Relaxed crystal structures

Cd2Si2SbP3 (C2), relaxed in r2SCAN+rVV10:
{"group": "C2", "cell": {"a": 12.131, "b": 5.79, "c": 5.903, "beta": 117.41}, "sites": [["Cd", "4c", 0.1352, 0, 0.8656], ["Si", "4c", 0.1315, 0.4624, 0.3971], ["Sb", "2a", 0, 0.6957, 0], ["P", "2b", 0, 0.2661, 0.5], ["P", "4c", 0.2495, 0.2211, 0.2971]]}

Cd2Ge2SbP3 (C2), relaxed in r2SCAN+rVV10:
{"group": "C2", "cell": {"a": 12.491, "b": 5.847, "c": 5.953, "beta": 117.1}, "sites": [["Cd", "4c", 0.136, 0, 0.8656], ["Ge", "4c", 0.1299, 0.4637, 0.3947], ["Sb", "2a", 0, 0.709, 0], ["P", "2b", 0, 0.2537, 0.5], ["P", "4c", 0.2495, 0.2229, 0.2856]]}

Cd2Si2BiP3 (C2), relaxed in r2SCAN+rVV10:
{"group": "C2", "cell": {"a": 12.182, "b": 5.813, "c": 5.984, "beta": 117.43}, "sites": [["Cd", "4c", 0.1415, 0, 0.859], ["Si", "4c", 0.1319, 0.4525, 0.3983], ["Bi", "2a", 0, 0.7018, 0], ["P", "2b", 0, 0.2594, 0.5], ["P", "4c", 0.2476, 0.2088, 0.2971]]}
